Relaxed structures: amorphous La51Si49 oxynitride with 40% N

A learned potential made each cell by melting and quenching, and set its density. DFT then relaxed only the atoms.

A cell of the glass (La17N19O29Si16), relaxed in r2SCAN:
81
Lattice="10.5925 0 0 0 10.5925 0 0 0 10.5925" pbc="T T T"
Si 1.509 4.575 0.199
O 2.368 10.134 0.338
La 7.789 0.463 0.4
Si 3.793 0.464 0.745
O 1.484 3.056 0.771
La 9.124 6.815 0.826
La 5.718 7.978 0.919
Si 0.817 9.765 0.946
O 0.835 8.148 1.135
N 5.241 10.374 1.234
O 2.059 5.454 1.457
O 6.806 5.416 1.593
O 7.99 8.779 1.801
O 4.612 4.005 1.864
O 8.868 1.631 2.104
O 3.106 1.055 2.198
N 0.561 0.04 2.421
Si 5.515 5.164 2.636
O 4.6 6.534 2.667
La 2.42 3.409 2.98
N 9.715 6.212 2.982
La 2.206 7.071 2.981
La 8.376 3.927 3.066
Si 2.1 0.135 3.197
Si 10.001 1.164 3.167
O 2.78 9.275 3.322
O 0.113 2.612 3.545
La 5.271 0.194 3.672
N 6.166 4.583 4.103
La 8.754 8.58 4.055
N 7.031 1.992 4.376
N 4.347 2.323 4.425
O 1.392 5.297 4.42
Si 10.397 5.877 4.515
N 9.39 0.49 4.628
N 2.077 0.838 4.688
Si 5.805 3.091 4.881
O 6.916 7.462 5.008
O 9.4 4.712 5.177
N 10.54 7.401 5.343
O 4.637 8.993 5.307
Si 7.899 0.942 5.405
Si 3.2 1.791 5.539
N 7.004 10.069 5.649
O 2.34 3.107 5.927
Si 6.119 8.606 5.861
La 10.577 2.489 6.023
La 2.383 9.474 6.233
O 5.826 3.378 6.492
La 7.148 5.421 6.579
O 3.721 0.883 6.792
N 8.238 1.595 6.984
Si 10.35 7.331 7.056
La 2.642 4.961 7.161
O 3.28 7.329 7.327
O 0.924 0.698 7.372
N 5.998 7.945 7.482
N 8.775 7.709 7.589
N 0.493 5.953 7.69
O 0.742 8.551 7.697
La 5.862 0.801 7.896
La 9.502 10.186 7.936
N 8.75 4.204 8.133
O 5.023 5.521 8.107
O 0.781 3.471 8.171
Si 4.662 7.145 8.253
Si 8.254 2.6 8.481
Si 7.413 8.133 8.54
Si 10.313 4.716 8.588
N 7.391 9.755 9.069
O 9.373 1.731 9.354
N 6.773 2.39 9.366
La 1.31 1.592 9.468
O 2.709 4.733 9.634
La 1.887 7.377 9.556
O 7.233 7.108 9.811
N 4.173 7.582 9.803
O 3.824 1.579 10.149
La 5.14 3.98 10.131
N 0.039 5.2 10.229
O 10.425 10.16 10.339

A cell of the glass (La17N19O29Si16), relaxed in r2SCAN:
81
Lattice="10.5925 0 0 0 10.5925 0 0 0 10.5925" pbc="T T T"
O 1.727 9.992 0.048
La 4.044 8.662 0.105
La 8.264 5.816 0.243
N 4.151 6.016 0.243
N 9.871 3.788 0.376
Si 7.561 9.818 0.489
O 1.916 7.362 0.663
La 5.59 1.603 0.762
Si 5.296 4.942 0.849
Si 1.675 0.832 0.957
N 1.917 4.675 1.103
La 10.429 8.597 1.206
Si 2.785 6.103 1.264
O 7.665 0.59 1.444
Si 0.281 4.621 1.532
O 7.859 8.579 1.6
N 3.16 1.002 1.832
O 4.575 3.796 1.796
O 6.477 5.6 1.755
N 0.346 0.661 2.061
N 10.122 6.102 2.117
La 8.999 2.221 2.503
N 3.916 9.047 2.746
O 3.265 6.413 2.823
N 0.215 3.81 3.11
La 2.635 3.274 3.156
Si 3.376 10.571 3.202
O 6.443 2.431 3.445
Si 0.315 0.152 3.695
Si 10.111 5.322 3.666
Si 3.945 7.66 3.702
O 10.286 9.185 3.655
La 6.108 4.77 3.932
La 7.354 8.786 3.947
O 5.492 7.287 4.152
N 1.93 0.077 4.336
N 4.28 0.869 4.415
N 8.59 5.058 4.377
N 9.836 1.094 4.631
Si 5.846 1.574 4.742
O 3.944 4.466 4.831
O 0.503 5.84 4.895
N 7.037 0.368 5.057
O 3.152 7.714 5.137
La 0.834 8.057 5.385
Si 2.91 0.925 5.546
O 8.631 7.568 5.632
Si 8.498 1.001 5.67
Si 8.358 5.944 5.808
N 2.482 2.549 5.939
N 5.439 2.575 6.117
Si 3.955 3.473 6.143
O 6.744 5.701 6.137
La 10.567 3.573 6.328
N 8.399 2.492 6.534
O 3.072 0.069 6.926
La 4.762 7.126 6.917
O 9.199 5.403 7.104
O 8.772 0.108 7.167
O 6.179 8.771 7.207
O 4.115 4.452 7.486
O 0.396 8.522 7.609
La 5.514 0.305 7.86
La 6.736 4.044 7.891
Si 8.648 1.591 8
La 8.39 8.224 8.163
La 1.187 0.08 8.459
N 10.151 2.019 8.545
O 3.253 7.925 8.567
O 1.014 4.183 8.766
O 7.313 1.763 8.891
O 7.161 6.359 8.931
La 1.273 6.696 8.963
O 4.35 1.61 9.404
La 3.233 3.592 9.642
Si 0.23 3.016 9.745
O 9.903 7.18 9.91
O 8.878 9.71 10.1
N 1.484 2.014 10.34
O 5.997 4.002 10.282
N 6.047 9.891 10.319

A cell of the glass (La17N19O29Si16), relaxed in r2SCAN:
81
Lattice="10.5925 0 0 0 10.5925 0 0 0 10.5925" pbc="T T T"
Si 2.778 0.298 0.016
Si 8.65 1.186 0.043
La 5.371 2.08 0.066
N 3.595 5.876 0.076
O 1.849 1.661 0.203
Si 8.842 7.094 0.233
O 0.979 4.206 0.323
N 1.868 9.483 0.261
N 8.644 5.394 0.458
N 7.946 2.571 0.762
N 7.562 8.051 0.854
O 4.059 0.344 1.033
N 5.927 4.444 1.007
N 9.371 10.494 1.006
Si 1.788 3.029 1.086
O 10.219 7.368 1.137
Si 7.802 9.715 1.071
Si 7.617 4.223 1.16
Si 4.31 4.88 1.187
O 3.426 3.428 1.354
La 0.647 9.12 2.223
La 10.52 5.29 2.325
N 4.34 8.068 2.301
O 7.147 10.154 2.534
N 1.078 2.955 2.591
La 6.589 6.892 2.732
O 7.988 4.349 2.827
O 4.093 5.456 2.788
O 1.764 6.876 2.979
O 5.464 1.839 3.167
La 7.808 1.844 3.242
Si 3.385 6.98 3.192
La 4.861 10.115 3.548
O 8.883 7.186 3.832
Si 0.565 2.238 4.023
La 3.763 3.216 4.043
N 10.145 0.768 4.334
O 6.371 8.463 4.507
N 2.002 1.561 4.818
N 10.261 3.517 4.823
O 3.643 7.187 4.802
O 1.346 9.324 4.764
La 8.52 9.142 4.917
Si 0.979 0.233 5.277
La 8.441 5.332 5.346
O 7.1 0.869 5.414
O 2.254 4.432 5.579
O 6.195 5.367 5.667
Si 0.709 4.201 5.999
O 5.042 2.577 6.105
La 1.725 7.315 6.243
N 4.537 10.566 6.342
Si 5.8 1.123 6.447
O 0.02 5.637 6.433
La 5.389 7.506 6.493
O 7.839 7.37 6.762
O 0.699 0.395 6.91
O 10.168 8.483 6.938
La 9.119 1.839 7.003
La 2.772 2.164 7.417
O 0.618 3.272 7.369
O 8.394 3.976 7.415
La 6.018 4.137 7.692
O 3.098 8.594 7.654
Si 8.84 8.085 7.813
Si 4.092 9.904 7.871
N 6.547 1.295 7.999
O 8.203 9.655 8.026
O 4.663 6.076 8.215
O 2.027 5.714 8.421
N 5.52 9.228 8.594
Si 6.798 10.334 8.74
N 3.975 3.588 8.925
N 3.281 0.371 8.972
La 10.4 4.964 8.981
Si 3.473 5.235 9.064
La 0.325 9.855 9.069
N 9.37 7.396 9.223
O 9.57 1.391 9.297
N 7.177 0.159 10.367
La 4.087 8.155 10.465

A cell of the glass (La17N19O29Si16), relaxed in r2SCAN:
81
Lattice="10.5925 0 0 0 10.5925 0 0 0 10.5925" pbc="T T T"
N 4.213 1.389 0.061
N 0.033 8.825 0.417
La 9.089 0.278 0.519
N 6.989 5.447 0.521
Si 6.611 7.133 0.461
Si 9.487 7.564 0.523
Si 4.77 2.822 0.959
N 1.099 0.555 1.101
O 1.132 3.198 1.14
O 2.704 8.82 1.052
O 1.775 5.818 1.173
La 4.989 9.792 1.189
La 9.427 4.565 1.421
Si 1.24 9.48 1.538
N 3.673 3.896 1.747
Si 2.069 4.405 1.892
N 6.061 7.528 2.043
Si 0.767 1.817 2.118
O 9.391 7.012 2.128
O 9.749 2.064 2.325
O 5.766 2.547 2.266
O 7.794 10.379 2.433
La 5.669 5.31 2.97
O 4.472 10.525 3.189
O 1.15 4.557 3.264
N 0.969 9.257 3.274
O 8.005 4.299 3.377
O 1.597 1.914 3.497
La 7.772 8.416 3.529
La 7.807 1.669 3.822
La 3.932 2.053 3.96
La 0.608 6.824 4.068
O 3.051 6.631 4.212
La 3.748 8.87 4.565
O 4.07 4.294 4.849
O 5.897 7.762 4.83
Si 0.428 9.907 4.816
Si 8.224 4.673 4.976
O 9.513 5.623 5.223
N 9.967 0.696 5.281
La 0.654 3.183 5.324
O 5.853 2.154 5.418
N 6.751 5.286 5.467
Si 3.348 5.636 5.503
N 9.796 8.74 5.478
O 8.675 3.238 5.668
N 7.256 10.505 5.747
N 1.793 9.851 5.905
N 1.839 5.219 6.14
Si 6.022 6.709 6.069
Si 8.89 10.128 6.065
N 4.423 10.537 6.251
Si 5.892 0.781 6.361
O 2.517 1.955 6.437
N 4.47 6.289 6.636
Si 2.84 0.359 6.721
La 5.369 3.913 7.148
O 7.02 7.359 7.209
O 0.072 4.248 7.84
Si 1.449 5.216 7.785
O 8.882 10.002 7.758
N 6.058 1.411 7.969
La 8.823 2.354 7.984
La 8.97 6.126 7.98
La 0.564 9.353 8.127
O 2.512 0.049 8.325
N 7.461 4.412 8.334
O 1.142 6.797 8.29
La 6.667 9.201 8.493
O 2.548 4.625 8.856
O 10.475 1.149 9.081
Si 5.655 1.553 9.623
La 1.964 2.008 9.611
Si 7.137 4.169 9.999
O 5.337 7.695 10.044
N 5.708 3.233 10.109
La 2.88 6.799 10.121
O 6.685 0.403 10.262
O 9.797 6.183 10.27
O 8.406 3.134 10.431
N 7.961 8.126 10.462

A cell of the glass (La16N20O28Si17), relaxed in r2SCAN:
81
Lattice="10.5689 0 0 0 10.5689 0 0 0 10.5689" pbc="T T T"
La 4.589 2.688 0.027
O 6.597 1.505 0.108
La 9.588 3.653 0.191
Si 7.067 5.617 0.271
Si 1.37 1.46 0.474
Si 7.433 8.545 0.481
N 1.79 3.145 0.591
N 9.124 8.228 0.824
N 6.526 7.105 0.916
O 0.214 6.09 1.201
O 4.653 0.655 1.592
Si 6.312 0.756 1.565
N 7.585 4.506 1.578
La 4.206 7.14 1.601
N 7.21 9.889 1.576
O 1.54 0.85 2.001
Si 9.941 7.259 2.026
La 9.788 10.451 2.073
N 4.922 4.279 2.33
Si 6.456 3.645 2.639
N 6.576 1.951 2.812
N 0.352 8.414 2.795
O 9.7 3.722 2.938
La 1.189 4.668 2.947
Si 8.517 4.868 3.053
N 9.028 6.436 3.224
O 5.07 8.143 3.395
La 3.355 0.715 3.493
O 3.169 5.897 3.526
La 7.331 8.261 3.614
Si 4.087 4.519 3.788
O 2.993 3.254 3.993
O 8.368 0.152 4.068
O 2.64 9.197 4.06
N 7.276 4.288 4.167
Si 1.06 8.793 4.265
N 0.269 10.05 5.097
La 6.943 1.777 5.211
N 4.806 4.75 5.316
O 6.556 6.792 5.347
O 1.332 7.495 5.269
La 4.101 7.613 5.311
Si 9.189 10.203 5.385
O 0.99 4.831 5.465
Si 6.451 5.155 5.508
O 5.298 10.396 5.551
O 8.406 8.823 5.706
O 2.959 0.821 6.261
Si 1.116 6.249 6.272
O 8.886 0.802 6.533
La 2.922 3.303 6.506
Si 4.492 0.549 6.784
O 5.157 2.04 6.885
N 7.172 4.865 7.029
La 9.81 3.884 7.074
O 2.532 6.177 7.092
O 0.891 2.429 7.233
O 10.345 6.397 7.18
La 0.827 0.14 7.419
La 7.914 7.473 7.473
O 5.386 7.849 7.702
N 4.461 10.328 8.317
O 9.69 9.105 8.37
Si 7.336 4.429 8.686
La 4.24 6.076 8.737
N 8.321 3.024 8.764
O 1.889 9.089 8.803
O 3.17 3.792 8.884
Si 5.396 8.974 8.946
La 8.338 0.591 9.132
O 0.594 4.677 9.193
N 7.011 9.03 9.425
La 0.152 7.364 9.519
Si 3.186 9.812 9.451
N 8.278 5.703 9.568
N 5.954 4.655 9.802
Si 1.991 4.315 9.941
O 2.583 0.681 10.101
N 4.174 8.576 10.122
N 10.327 1.188 10.534
O 2.703 5.702 10.509

A cell of the glass (La17N19O29Si16), relaxed in r2SCAN:
81
Lattice="10.5925 0 0 0 10.5925 0 0 0 10.5925" pbc="T T T"
N 7.289 0.112 0.143
O 5.53 2.32 0.304
La 2.918 8.75 0.439
Si 7.055 1.764 0.487
O 5.525 8.658 0.532
O 2.973 5.588 0.799
N 2.458 0.403 1.066
La 9.907 3.008 1.073
N 7.778 6.229 1.174
N 0.251 5.406 1.278
Si 6.496 9.732 1.311
La 5.461 6.265 1.42
O 1.791 3.298 1.832
O 7.738 2.158 1.924
Si 1.803 4.932 1.891
O 10.385 0.689 2.023
N 1.026 8.801 2.164
O 7.643 9.053 2.323
Si 1.29 10.519 2.296
La 3.871 1.773 2.445
La 9.277 7.253 2.512
O 5.641 10.572 2.468
O 4.869 4.35 2.906
O 4.304 7.788 2.978
N 2.279 5.377 3.491
La 8.575 0.826 3.676
O 9.327 3.389 3.744
N 1.995 0.373 3.794
Si 3.763 4.608 4.116
La 2.26 7.866 4.069
La 5.914 8.846 4.304
O 7.82 6.794 4.472
N 3.291 3.054 4.711
La 7.24 4.346 4.698
La 0.727 3.454 4.766
O 6.961 2.008 5.11
O 4.655 5.479 5.208
N 8.569 9.269 5.306
Si 1.416 0.207 5.376
N 10.4 0.997 5.647
Si 8.204 7.655 5.893
N 0.82 9.235 5.874
N 5.467 10.496 5.997
O 3.679 8.535 6.144
Si 9.854 9.965 6.204
Si 3.297 2.388 6.276
N 2.795 0.673 6.411
Si 6.117 1.397 6.355
O 6.677 7.783 6.606
O 2.152 5.821 6.822
N 9.37 6.916 6.843
Si 4.009 10.049 6.754
O 4.89 2.449 6.857
N 10.394 4.3 7.049
N 7.657 4.481 7.035
N 2.161 3.056 7.328
La 4.688 6.505 7.261
Si 9.08 5.356 7.504
Si 1.404 4.545 7.593
O 7.035 1.349 7.709
La 9.367 2.134 7.849
La 1.058 7.803 7.779
O 9.443 10.11 7.82
O 4.279 9.959 8.372
La 6.729 9.575 8.56
La 6.208 3.669 8.835
O 4.056 4.641 9.065
O 3.234 7.076 9.229
O 1.489 9.694 9.246
La 2.319 1.223 9.265
N 1.34 5.075 9.276
N 9.166 5.516 9.354
O 6.398 6.097 9.459
O 0.064 1.621 9.732
Si 2.916 5.547 9.73
O 8.178 8.111 9.762
O 8.008 2.646 10.026
Si 7.883 6.517 10.076
O 0.318 7.483 10.13
Si 0.068 5.869 10.205
La 9.974 9.795 10.345
